Relaxed structures from a DFT study of Mn on W's site beside a vacancy of S in free-standing monolayer 2H-WS2

They can include metastable forms and reference structures, such as a clean host or a free molecule. Learned potentials proposed many of the starting structures, and made any amorphous part.

A slab (MnS71W35, charge -2, net moment 3 μB), relaxed in rev-vdW-DF2:
107
Lattice="19.0394 0 0 -9.5197 16.4886 0 0 0 19" pbc="T T F"
S 0.001 1.753 7.884
S 3.17 1.847 7.883
S 6.343 1.838 7.945
S 12.698 1.837 7.946
S 15.871 1.845 7.885
S -1.596 4.581 7.882
S 1.597 4.58 7.883
S 4.762 4.585 7.945
S 14.279 4.584 7.945
S -3.174 7.329 7.944
S 0 7.342 7.925
S 3.175 7.329 7.944
S -1.588 10.082 7.947
S 1.588 10.082 7.947
S -6.342 12.819 7.927
S -3.172 12.823 7.948
S 0 12.828 7.949
S 3.172 12.823 7.948
S 6.341 12.818 7.927
S 9.52 12.799 7.935
S -7.981 15.565 7.907
S -4.768 15.569 7.92
S -1.588 15.576 7.949
S 1.589 15.576 7.949
S 4.768 15.568 7.921
S 7.98 15.563 7.907
S 9.521 1.835 7.962
S 7.933 4.58 7.968
S 11.108 4.58 7.969
S 6.346 7.327 7.966
S 9.521 7.325 7.974
S 12.695 7.327 7.967
S -4.761 10.075 7.959
S 4.761 10.074 7.959
S 7.93 10.068 7.964
S 11.11 10.068 7.964
Mn -0.002 0.032 9.372
W -1.522 2.742 9.401
W 1.524 2.741 9.401
W 3.152 0.033 9.458
W 6.329 0 9.511
W 9.52 0 9.528
W 12.711 -0.001 9.512
W 15.888 0.03 9.46
W 4.732 2.748 9.501
W 7.925 2.742 9.534
W 11.116 2.742 9.535
W 14.309 2.747 9.501
W -3.153 5.486 9.505
W 0 5.481 9.468
W 3.155 5.486 9.505
W 6.337 5.492 9.535
W 9.521 5.492 9.546
W 12.704 5.492 9.535
W -4.749 8.24 9.533
W -1.583 8.242 9.513
W 1.584 8.242 9.513
W 4.75 8.24 9.533
W 7.929 8.241 9.543
W 11.112 8.241 9.543
W -6.342 11.006 9.53
W -3.171 10.994 9.526
W 0 10.995 9.523
W 3.172 10.994 9.526
W 6.342 11.005 9.53
W 9.52 10.991 9.531
W -4.77 13.745 9.509
W -1.588 13.743 9.522
W 1.588 13.743 9.523
W 4.77 13.744 9.51
W 7.937 13.717 9.492
W 11.102 13.719 9.492
S 3.06 1.84 11.034
S 15.982 1.839 11.035
S -1.529 4.508 11.044
S 1.531 4.507 11.043
S -8.051 15.682 10.951
S 8.05 15.678 10.953
S 6.309 1.827 11.09
S 9.52 1.827 11.105
S 12.731 1.827 11.091
S 4.73 4.567 11.088
S 7.923 4.572 11.112
S 11.118 4.572 11.112
S 14.311 4.566 11.089
S -3.151 7.308 11.094
S 0 7.298 11.069
S 3.152 7.308 11.094
S 6.334 7.324 11.111
S 9.52 7.327 11.117
S 12.707 7.324 11.112
S -4.756 10.081 11.103
S -1.584 10.071 11.095
S 1.584 10.071 11.095
S 4.756 10.08 11.104
S 7.929 10.084 11.108
S 11.112 10.084 11.108
S -3.182 12.834 11.092
S 0 12.828 11.097
S 3.182 12.834 11.093
S 9.52 12.841 11.084
S -6.357 12.854 11.096
S 6.357 12.852 11.097
S -4.811 15.593 11.064
S -1.603 15.577 11.093
S 1.602 15.577 11.093
S 4.811 15.592 11.065
